Relaxed structures: Pm-3m TaIr3(100) on Fm-3m Fe3Si(100)

1 cell of TaIr3(100) on 1 of Fe3Si(100), with [001] along [011]; the film is strained by +2.1% and +2.1% in the plane and −1.3% along its normal. The learned potential PET-MAD placed the film on the substrate, for up to three pairs of terminations. DFT then relaxed up to 6 Å on each side of the interface, with the rest of the substrate held and the rest of the film rigid, and the same atoms of each slab alone.

The interface (15 Fe, 9 Ir, 5 Si and 3 Ta atoms), relaxed in r2SCAN+rVV10:
32
Lattice="3.9658 0 0 0 3.9658 0 0 0 38.4" pbc="T T F"
Si 0 0 7.25
Fe 1.983 1.983 7.25
Fe 1.983 0 8.652
Fe 0 1.983 8.652
Fe 0 0 10.055
Si 1.983 1.983 10.055
Fe 1.983 0 11.457
Fe 0 1.983 11.457
Si 0 0 12.859
Fe 1.983 1.983 12.859
Fe 1.983 0 14.261
Fe 0 1.983 14.261
Si 1.983 1.983 15.64
Fe 0 0 15.656
Fe 1.983 0 17.038
Fe 0 1.983 17.045
Si 0 0 18.402
Fe 1.983 1.983 18.462
Fe 1.983 0 19.945
Fe 0 1.983 19.926
Ir 0 0 21.628
Ir 1.983 1.983 21.612
Ir 1.983 0 23.533
Ta 3.965 1.983 23.467
Ir 0 0 25.446
Ir 1.983 1.983 25.451
Ta 3.965 1.983 27.298
Ir 1.983 0 27.353
Ir 1.985 1.983 29.3
Ir 0.004 3.962 29.301
Ta 0.003 1.984 31.112
Ir 1.989 3.96 31.147

The strained slab of Pm-3m TaIr3(100) alone (9 Ir and 3 Ta atoms), relaxed in r2SCAN+rVV10:
12
Lattice="3.9658 0 0 0 3.9658 0 0 0 23.04" pbc="T T F"
Ir 3.964 0.004 6.838
Ir 1.981 1.987 6.838
Ta 3.964 1.987 8.524
Ir 1.981 0.004 8.612
Ir 3.964 0.003 10.562
Ir 1.981 1.986 10.561
Ir 1.981 0.004 12.444
Ta 3.963 1.987 12.388
Ir 1.983 1.986 14.39
Ir 0.002 3.965 14.391
Ta 0.001 1.987 16.202
Ir 1.987 3.964 16.237

The interface (15 Fe, 9 Ir, 5 Si and 3 Ta atoms), relaxed in r2SCAN+rVV10:
32
Lattice="3.9658 0 0 0 3.9658 0 0 0 38.4" pbc="T T F"
Si 0 0 7.256
Fe 1.983 1.983 7.256
Fe 1.983 0 8.658
Fe 0 1.983 8.658
Fe 0 0 10.06
Si 1.983 1.983 10.06
Fe 1.983 0 11.462
Fe 0 1.983 11.462
Si 0 0 12.864
Fe 1.983 1.983 12.864
Fe 1.983 0 14.267
Fe 0 1.983 14.267
Si 1.982 1.983 15.648
Fe 0 0 15.665
Fe 1.982 0.001 17.052
Fe 3.965 1.984 17.052
Si 3.965 0.001 18.398
Fe 1.982 1.984 18.478
Fe 1.981 0.002 19.936
Fe 3.964 1.985 19.936
Ir 3.963 0.003 21.719
Ta 1.98 1.986 21.831
Ir 1.98 0.003 23.646
Ir 3.963 1.986 23.646
Ir 3.963 0.004 25.567
Ta 1.98 1.986 25.611
Ir 1.98 0.003 27.462
Ir 3.962 1.987 27.461
Ir 3.962 0.002 29.413
Ta 1.983 1.988 29.467
Ir 1.982 0.005 31.201
Ir 0.001 1.983 31.2

The strained slab of Pm-3m TaIr3(100) alone (9 Ir and 3 Ta atoms), relaxed in r2SCAN+rVV10:
12
Lattice="3.9658 0 0 0 3.9658 0 0 0 23.04" pbc="T T F"
Ir 3.964 0.002 6.835
Ta 1.98 1.987 6.891
Ir 1.981 0.003 8.668
Ir 3.963 1.986 8.669
Ir 3.964 0.003 10.62
Ta 1.981 1.986 10.656
Ir 1.981 0.002 12.499
Ir 3.963 1.987 12.498
Ir 3.963 0.001 14.451
Ta 1.983 1.988 14.504
Ir 1.983 0.005 16.239
Ir 0.002 1.983 16.237
